Relaxed structures: Zn0.375Cd0.625Se/Hg0.4375Mg0.5625Se on InP(001)

Each layer is strained to the substrate's lattice, and an alloy is one quasirandom cell.

A superlattice of the two layers (Cd15Hg10Mg14Se48Zn9), relaxed in r2SCAN:
96
Lattice="8.3226 0 0 0 8.3226 0 0 0 36.7435" pbc="T T T"
Zn 8.304 0.066 0.742
Cd 8.312 4.145 0.74
Cd 4.159 0.033 0.794
Cd 4.166 4.137 0.795
Se 1.943 0.126 2.228
Se 6.365 0.12 2.253
Se 2.063 4.051 2.365
Se 6.255 4.055 2.389
Cd 2.026 6.292 3.745
Zn 2.031 2.047 3.777
Zn 6.281 2.046 3.792
Cd 6.293 6.291 3.769
Se 4.153 1.955 5.09
Se 0 2.077 5.225
Se 4.153 6.343 5.278
Se 0.006 6.236 5.414
Zn 4.155 0.033 6.636
Zn -0.001 0.036 6.652
Zn 0.001 4.115 6.67
Cd 4.158 4.096 6.662
Se 2.077 0.016 7.989
Se 6.239 0.016 7.984
Se 1.959 4.159 8.131
Se 6.361 4.159 8.127
Cd 2.018 2.035 9.673
Cd 6.301 2.034 9.67
Cd 2.02 6.302 9.683
Cd 6.294 6.302 9.681
Se 4.159 2.075 11.175
Se 4.158 6.246 11.234
Se 8.32 1.954 11.357
Se 8.318 6.378 11.408
Cd 4.153 0.032 12.819
Cd 4.155 4.128 12.803
Cd 8.32 4.14 12.832
Zn 8.317 0.037 12.884
Se 1.988 0.106 14.337
Se 6.322 0.11 14.329
Se 6.223 4.048 14.424
Se 2.092 4.051 14.431
Cd 6.223 6.269 15.832
Zn 2.087 2.053 15.854
Zn 6.227 2.053 15.85
Cd 2.095 6.268 15.85
Se 4.159 2.04 17.244
Se 8.316 2.064 17.189
Se 8.312 6.238 17.401
Se 4.167 6.258 17.468
Mg 4.169 4.096 18.809
Mg 4.171 0.045 18.877
Hg 8.293 4.078 18.939
Hg 8.308 0.059 18.951
Se 2.174 4.2 20.41
Se 6.147 0.013 20.502
Se 6.122 4.12 20.467
Se 2.164 8.29 20.459
Mg 6.203 6.219 21.942
Hg 2.159 2.104 22.048
Mg 6.242 2.077 21.983
Mg 2.097 6.229 21.97
Se 8.305 6.135 23.405
Se 8.27 2.143 23.525
Se 4.158 6.235 23.495
Se 4.294 2.084 23.629
Mg 4.196 4.196 25.046
Mg 4.175 8.286 25.023
Hg 8.285 8.265 25.024
Mg 8.313 4.179 25.066
Se 2.103 4.161 26.496
Se 6.245 4.251 26.567
Se 6.154 8.242 26.63
Se 2.139 8.311 26.554
Hg 6.196 2.104 28.143
Hg 2.113 2.092 28.173
Hg 2.154 6.214 28.196
Mg 6.219 6.223 28.179
Se 8.277 6.23 29.665
Se 8.311 2.09 29.754
Se 4.264 6.224 29.818
Se 4.16 2.106 29.889
Mg 4.174 8.303 31.3
Hg 8.292 8.287 31.345
Mg 4.171 4.192 31.365
Hg 8.281 4.192 31.375
Se 2.124 4.28 32.908
Se 2.146 8.221 32.854
Se 6.153 8.296 32.926
Se 6.167 4.198 32.986
Hg 2.096 2.072 34.384
Mg 6.279 2.063 34.371
Mg 2.043 6.277 34.51
Mg 6.245 6.274 34.492
Se 4.26 2.087 35.909
Se 8.273 1.99 35.962
Se 4.147 6.244 35.956
Se 8.303 6.37 36.036
